Relaxed surfaces of As2O3 (P321)

Miller indices refer to the conventional cell with roughly a = 4.8 Å, c = 4.3 Å. A slab's termination, or an adsorbate's site, needn't be the most stable one. Unless it was free, the lattice is the bulk crystal's, which may come from another functional.

A (20-21) slab (12 As and 18 O atoms), relaxed in r2SCAN+rVV10 with the first 10 atoms held:
30
Lattice="4.8357 0 0 2.4179 9.6486 0 0 0 24.3781" pbc="T T F"
O 3.968 7.179 10.713
As 2.418 8.007 10.994
O 4.153 2.098 11.246
As 4.836 5.837 11.498
O 6.386 6.665 11.779
O 1.551 1.446 12.599
As 4.836 2.274 12.88
O 4.153 6.013 13.132
As 2.418 0.104 13.384
O 3.968 0.932 13.665
As 4.581 9.624 6.588
O 1.921 1.676 6.958
O 6.215 9.474 7.287
As 2.228 7.927 7.688
O 3.774 8.786 7.977
As 2.179 2.975 8.188
O 3.872 2.771 8.677
O 6.58 7.678 9.354
O 1.453 2.18 9.607
As 4.641 1.468 9.667
As 4.641 6.643 14.712
O 6.288 5.931 14.771
O 1.745 0.433 15.024
O 3.872 5.339 15.701
As 2.179 5.136 16.19
O 6.192 8.973 16.401
As 2.228 0.184 16.69
O 3.797 8.286 17.091
O 1.921 6.435 17.42
As 2.163 8.136 17.79

A (0001) slab (8 As and 12 O atoms), relaxed in r2SCAN+rVV10 with the first 10 atoms held:
20
Lattice="4.8357 0 0 -2.4179 4.1879 0 0 0 28.6548" pbc="T T F"
As 2.418 1.396 11.286
O 1.735 0 12.154
O -0.867 1.502 12.154
O 1.551 2.686 12.154
As 0 2.792 13.022
As 2.418 1.396 15.632
O 1.735 0 16.5
O -0.867 1.502 16.5
O 1.551 2.686 16.5
As 0 2.792 17.369
As 2.418 1.396 6.918
O -0.868 1.506 7.786
O 1.547 2.683 7.786
O -0.679 4.186 7.786
As 0 2.792 8.658
As 2.418 1.396 19.997
O 1.739 0.001 20.869
O 3.965 1.505 20.869
O 1.55 2.682 20.869
As 0 2.792 21.736

A (11-20) slab (24 As and 36 O atoms), relaxed in r2SCAN+rVV10 with the first 24 atoms held:
60
Lattice="9.4362 0 0 5.4326 7.7155 0 0 0 28.3872" pbc="T T F"
O 1.333 0.692 11.776
O 6.101 3.166 11.776
O 8.768 4.55 11.776
O 13.535 7.024 11.776
O 3.717 1.929 11.96
O 11.152 5.787 11.96
As 5.356 1.801 12.643
As 2.078 2.056 12.643
As 12.791 5.659 12.643
As 9.513 5.914 12.643
O 2.384 1.237 14.194
O 5.051 2.621 14.194
O 9.818 5.095 14.194
O 12.485 6.479 14.194
O 0 0 14.378
O 7.434 3.858 14.378
As 7.797 0.128 15.061
As 9.073 3.73 15.061
As 5.796 3.985 15.061
As 7.072 7.588 15.061
O 1.333 0.692 16.611
O 6.101 3.166 16.611
O 8.768 4.55 16.611
O 13.535 7.024 16.611
O 4.034 1.366 7.151
O 10.834 6.35 7.151
O 6.743 1.028 7.404
O 8.126 6.687 7.404
As 5.492 2.282 7.549
As 9.377 5.434 7.549
As 2.434 0.737 7.566
As 12.435 6.978 7.566
O 2.512 0.853 9.35
O 5.3 2.319 9.341
O 9.569 5.397 9.341
O 12.357 6.862 9.35
O 0 0 9.54
O 7.434 3.858 9.523
As 5.766 3.842 10.171
As 9.103 3.873 10.171
As 7.853 0.316 10.336
As 7.016 7.399 10.336
O 3.565 2.296 16.933
O 11.304 5.42 16.933
As 1.897 2.109 17.519
As 12.971 5.606 17.519
As 5.197 1.967 17.609
As 9.672 5.748 17.609
O 2.269 1.245 19.055
O 5.158 2.994 19.055
O 9.711 4.721 19.055
O 12.6 6.471 19.055
As 8.777 3.176 19.18
As 6.092 4.539 19.18
O 0 0 19.675
O 7.434 3.858 20.164
As 1.239 1.029 20.494
O 9.737 2.554 20.547
O 5.132 5.161 20.547
As 13.63 6.686 20.494
